Relaxed structures: Fm-3m Cu(111) on F-43m GaSb(111)B

12 cells of Cu(111) on 4 of GaSb(111)B, with [11-2] along [10-1]; the film is strained by −1.2% and −1.2% in the plane and +0.8% along its normal. The learned potential PET-MAD placed the film on the substrate, for up to three pairs of terminations. DFT then relaxed up to 6 Å on each side of the interface, with the rest of the substrate held and the rest of the film rigid, and the same atoms of each slab alone.

The interface (Cu72Ga28Sb28), relaxed in r2SCAN+rVV10:
128
Lattice="8.6404 0 0 4.3202 7.4828 0 0 0 50.4" pbc="T T F"
Sb 6.478 1.235 7.364
Ga 4.654 0.198 9.265
Ga 8.288 0.194 9.272
Ga 6.475 3.336 9.264
Ga 10.794 3.743 9.812
Sb 2.151 1.15 10.015
Sb 4.403 5.038 10.015
Sb 8.547 5.038 10.013
Sb 6.47 1.244 10.837
Ga 2.161 1.214 12.777
Ga 4.349 5.005 12.78
Ga 8.612 5.005 12.778
Ga 6.483 1.248 13.357
Sb 4.32 2.494 13.793
Sb 8.64 2.494 13.793
Sb 6.48 6.236 13.793
Sb 10.801 6.236 13.793
Ga 4.32 2.494 16.439
Ga 8.64 2.494 16.439
Ga 6.48 6.236 16.439
Ga 10.801 6.236 16.439
Sb 0 0 17.32
Sb 4.32 0 17.32
Sb 2.16 3.741 17.32
Sb 6.48 3.741 17.32
Ga 0 0 19.966
Ga 4.32 0 19.966
Ga 2.16 3.741 19.966
Ga 6.48 3.741 19.966
Sb 2.16 1.247 20.848
Sb 6.48 1.247 20.848
Sb 4.32 4.989 20.848
Sb 8.64 4.989 20.848
Ga 2.16 1.247 23.493
Ga 6.48 1.247 23.493
Ga 4.32 4.989 23.493
Ga 8.64 4.989 23.493
Sb 4.32 2.494 24.375
Sb 8.64 2.494 24.375
Sb 6.48 6.236 24.375
Sb 10.801 6.236 24.375
Ga 4.278 2.439 26.99
Ga 8.618 2.507 27.009
Ga 6.411 6.219 26.986
Ga 10.804 6.194 27.101
Sb 6.415 3.733 27.842
Sb 8.555 7.428 27.902
Sb 8.657 0.049 27.968
Sb 2.159 3.643 28.005
Ga 3.756 0.17 30.576
Ga 0.518 0.775 30.628
Sb 6.366 1.233 30.63
Ga 2.637 2.652 30.607
Ga 6.339 3.918 30.561
Sb 8.868 4.869 30.635
Sb 4.03 5.294 30.656
Cu 9.897 2.538 32.703
Cu 7.796 6.295 32.722
Cu 1.319 0.01 32.798
Cu 5.597 0.045 32.83
Cu 3.45 1.314 32.759
Cu 7.807 1.268 32.827
Cu 5.626 2.559 32.805
Cu 3.441 3.774 32.77
Cu 7.771 3.789 32.807
Cu 5.627 5.038 32.807
Cu 9.984 5.021 32.905
Cu 12.09 6.312 32.905
Cu 2.745 0.057 34.828
Cu 9.209 1.315 34.845
Cu 2.718 2.562 34.819
Cu 7.051 5.064 34.85
Cu 7.039 0.062 34.906
Cu 4.872 1.327 34.862
Cu 7.051 2.567 34.87
Cu 4.891 3.803 34.859
Cu 9.205 3.784 34.881
Cu 11.374 5.049 34.913
Cu 4.909 6.312 34.9
Cu 9.208 6.303 34.887
Cu 4.168 0.064 36.933
Cu 8.494 0.061 36.943
Cu 2.012 1.301 36.904
Cu 6.321 1.31 36.936
Cu 8.489 2.543 36.943
Cu 4.163 2.555 36.931
Cu 6.33 3.803 36.933
Cu 10.65 3.788 36.936
Cu 4.176 5.047 36.941
Cu 8.489 5.041 36.936
Cu 6.341 6.296 36.94
Cu 10.648 6.29 36.961
Cu 1.298 0.04 39.006
Cu 5.618 0.04 39.006
Cu 3.458 1.287 39.006
Cu 7.778 1.287 39.006
Cu 5.618 2.534 39.006
Cu 9.938 2.534 39.006
Cu 3.458 3.781 39.006
Cu 7.778 3.781 39.006
Cu 5.618 5.029 39.006
Cu 9.938 5.029 39.006
Cu 7.778 6.276 39.006
Cu 12.098 6.276 39.006
Cu 2.734 0.033 41.053
Cu 7.054 0.033 41.053
Cu 4.894 1.28 41.053
Cu 9.215 1.28 41.053
Cu 2.734 2.527 41.053
Cu 7.054 2.527 41.053
Cu 4.894 3.775 41.053
Cu 9.215 3.775 41.053
Cu 7.054 5.022 41.053
Cu 11.375 5.022 41.053
Cu 4.894 6.269 41.053
Cu 9.214 6.269 41.053
Cu 4.175 0.034 43.099
Cu 8.495 0.034 43.099
Cu 2.015 1.281 43.099
Cu 6.335 1.281 43.099
Cu 4.175 2.528 43.099
Cu 8.495 2.528 43.099
Cu 6.335 3.775 43.099
Cu 10.655 3.775 43.099
Cu 4.175 5.022 43.099
Cu 8.495 5.022 43.099
Cu 6.335 6.269 43.099
Cu 10.655 6.269 43.099

The strained slab of Fm-3m Cu(111) alone (Cu72), relaxed in r2SCAN+rVV10:
72
Lattice="8.6404 0 0 4.3202 7.4828 0 0 0 24" pbc="T T F"
Cu 1.272 0.075 6.852
Cu 5.592 0.075 6.853
Cu 3.432 1.322 6.852
Cu 7.752 1.322 6.852
Cu 5.592 2.57 6.852
Cu 9.912 2.57 6.853
Cu 3.432 3.817 6.853
Cu 7.752 3.817 6.852
Cu 5.592 5.064 6.852
Cu 9.912 5.064 6.853
Cu 7.752 6.311 6.852
Cu 12.072 6.311 6.853
Cu 2.718 0.064 8.902
Cu 7.038 0.064 8.903
Cu 4.878 1.311 8.902
Cu 9.198 1.311 8.902
Cu 2.718 2.559 8.902
Cu 7.038 2.558 8.902
Cu 4.878 3.806 8.902
Cu 9.198 3.805 8.903
Cu 7.038 5.053 8.902
Cu 11.359 5.053 8.903
Cu 4.878 6.3 8.903
Cu 9.198 6.3 8.903
Cu 4.16 0.06 10.962
Cu 8.48 0.06 10.962
Cu 2 1.307 10.961
Cu 6.32 1.307 10.962
Cu 4.16 2.554 10.961
Cu 8.48 2.554 10.962
Cu 6.32 3.802 10.961
Cu 10.64 3.801 10.962
Cu 4.16 5.049 10.962
Cu 8.48 5.049 10.962
Cu 6.321 6.296 10.961
Cu 10.641 6.296 10.962
Cu 1.286 0.051 13.024
Cu 5.606 0.051 13.024
Cu 3.446 1.298 13.024
Cu 7.766 1.298 13.024
Cu 5.606 2.546 13.024
Cu 9.926 2.546 13.024
Cu 3.446 3.793 13.024
Cu 7.766 3.793 13.024
Cu 5.606 5.04 13.024
Cu 9.926 5.04 13.024
Cu 7.766 6.287 13.024
Cu 12.086 6.287 13.024
Cu 2.722 0.044 15.071
Cu 7.043 0.044 15.071
Cu 4.882 1.292 15.071
Cu 9.203 1.292 15.071
Cu 2.722 2.539 15.071
Cu 7.043 2.539 15.071
Cu 4.882 3.786 15.071
Cu 9.203 3.786 15.071
Cu 7.043 5.033 15.071
Cu 11.363 5.033 15.071
Cu 4.882 6.28 15.071
Cu 9.203 6.28 15.071
Cu 4.163 0.045 17.117
Cu 8.483 0.045 17.117
Cu 2.003 1.292 17.117
Cu 6.323 1.292 17.117
Cu 4.163 2.539 17.117
Cu 8.483 2.539 17.117
Cu 6.323 3.786 17.117
Cu 10.643 3.786 17.117
Cu 4.163 5.033 17.117
Cu 8.483 5.033 17.117
Cu 6.323 6.28 17.117
Cu 10.643 6.28 17.117

The interface (Cu72Ga28Sb28), relaxed in r2SCAN+rVV10:
128
Lattice="8.6404 0 0 4.3202 7.4828 0 0 0 48" pbc="T T F"
Sb 4.318 0.326 6.917
Ga 8.636 2.682 6.869
Sb 2.438 3.577 6.91
Sb 6.2 3.583 6.912
Ga 6.646 6.14 6.869
Ga 10.627 6.137 6.868
Sb 12.957 7.48 7.005
Ga 4.323 0.011 9.588
Ga 2.167 3.743 9.584
Ga 6.475 3.743 9.585
Ga 0.002 0.004 9.691
Sb 2.172 1.258 10.539
Sb 6.473 1.259 10.54
Sb 4.321 4.982 10.539
Sb 8.641 4.994 10.509
Ga 2.16 1.247 13.169
Ga 6.48 1.247 13.169
Ga 4.32 4.989 13.169
Ga 8.64 4.989 13.169
Sb 4.32 2.494 14.05
Sb 8.64 2.494 14.05
Sb 6.48 6.236 14.05
Sb 10.801 6.236 14.05
Ga 4.32 2.494 16.696
Ga 8.64 2.494 16.696
Ga 6.48 6.236 16.696
Ga 10.801 6.236 16.696
Sb 0 0 17.578
Sb 4.32 0 17.578
Sb 2.16 3.741 17.578
Sb 6.48 3.741 17.578
Ga 0 0 20.224
Ga 4.32 0 20.224
Ga 2.16 3.741 20.224
Ga 6.48 3.741 20.224
Sb 2.16 1.247 21.105
Sb 6.48 1.247 21.105
Sb 4.32 4.989 21.105
Sb 8.64 4.989 21.105
Ga 2.16 1.247 23.751
Ga 6.48 1.247 23.751
Ga 4.32 4.989 23.751
Ga 8.64 4.989 23.751
Sb 4.287 2.472 24.592
Sb 8.682 2.474 24.622
Sb 10.8 6.237 24.689
Sb 6.486 6.287 24.651
Sb 6.446 3.859 27.125
Ga 4.011 2.411 27.228
Ga 8.717 2.433 27.3
Ga 10.771 6.229 27.384
Ga 6.412 6.478 27.372
Sb 8.556 0.026 28.501
Sb 10.71 3.775 28.509
Sb 8.643 7.479 28.522
Ga 5.876 2.675 29.271
Cu 0.71 1.182 30.85
Cu 2.867 2.452 30.827
Cu 9.301 6.16 30.849
Cu 7.172 7.403 30.823
Cu 5.008 1.173 30.917
Cu 9.342 3.678 30.858
Cu 7.146 4.89 30.873
Cu 11.478 4.947 30.863
Cu 4.997 6.193 30.851
Cu 11.488 7.443 30.856
Cu 7.238 2.428 31.105
Cu 4.964 3.75 31.104
Cu 2.15 1.183 32.89
Cu 8.612 4.913 32.917
Cu 6.436 6.176 32.904
Cu 10.748 6.187 32.904
Cu 6.439 1.164 33.017
Cu 4.278 2.415 33.004
Cu 8.668 2.435 33
Cu 2.16 3.684 32.964
Cu 4.259 4.98 33.006
Cu 8.596 7.406 32.97
Cu 12.923 7.445 32.966
Cu 6.456 3.697 33.068
Cu 3.562 1.175 35.037
Cu 7.896 1.195 35.046
Cu 1.432 2.432 35.034
Cu 3.576 3.686 35.044
Cu 5.72 4.949 35.045
Cu 10.053 4.932 35.005
Cu 7.879 6.159 35.006
Cu 12.188 6.197 35.033
Cu 5.734 7.431 35.006
Cu 10.037 7.412 35.041
Cu 5.727 2.43 35.056
Cu 7.908 3.683 35.05
Cu 0.694 1.181 37.101
Cu 5.014 1.181 37.101
Cu 2.854 2.429 37.101
Cu 7.174 2.429 37.101
Cu 5.014 3.676 37.101
Cu 9.334 3.676 37.101
Cu 2.854 4.923 37.101
Cu 7.174 4.923 37.101
Cu 5.014 6.17 37.101
Cu 9.334 6.17 37.101
Cu 7.174 7.417 37.101
Cu 11.494 7.417 37.101
Cu 2.13 1.175 39.148
Cu 6.451 1.175 39.148
Cu 4.29 2.422 39.148
Cu 8.611 2.422 39.148
Cu 2.13 3.669 39.148
Cu 6.451 3.669 39.148
Cu 4.29 4.916 39.148
Cu 8.611 4.916 39.148
Cu 6.451 6.163 39.148
Cu 10.771 6.163 39.148
Cu 4.29 7.41 39.148
Cu 8.611 7.41 39.148
Cu 3.571 1.175 41.194
Cu 7.891 1.175 41.194
Cu 1.411 2.422 41.194
Cu 5.731 2.422 41.194
Cu 3.571 3.669 41.194
Cu 7.891 3.669 41.194
Cu 5.731 4.916 41.194
Cu 10.051 4.916 41.194
Cu 3.571 6.163 41.194
Cu 7.891 6.163 41.194
Cu 5.731 7.411 41.194
Cu 10.051 7.411 41.194
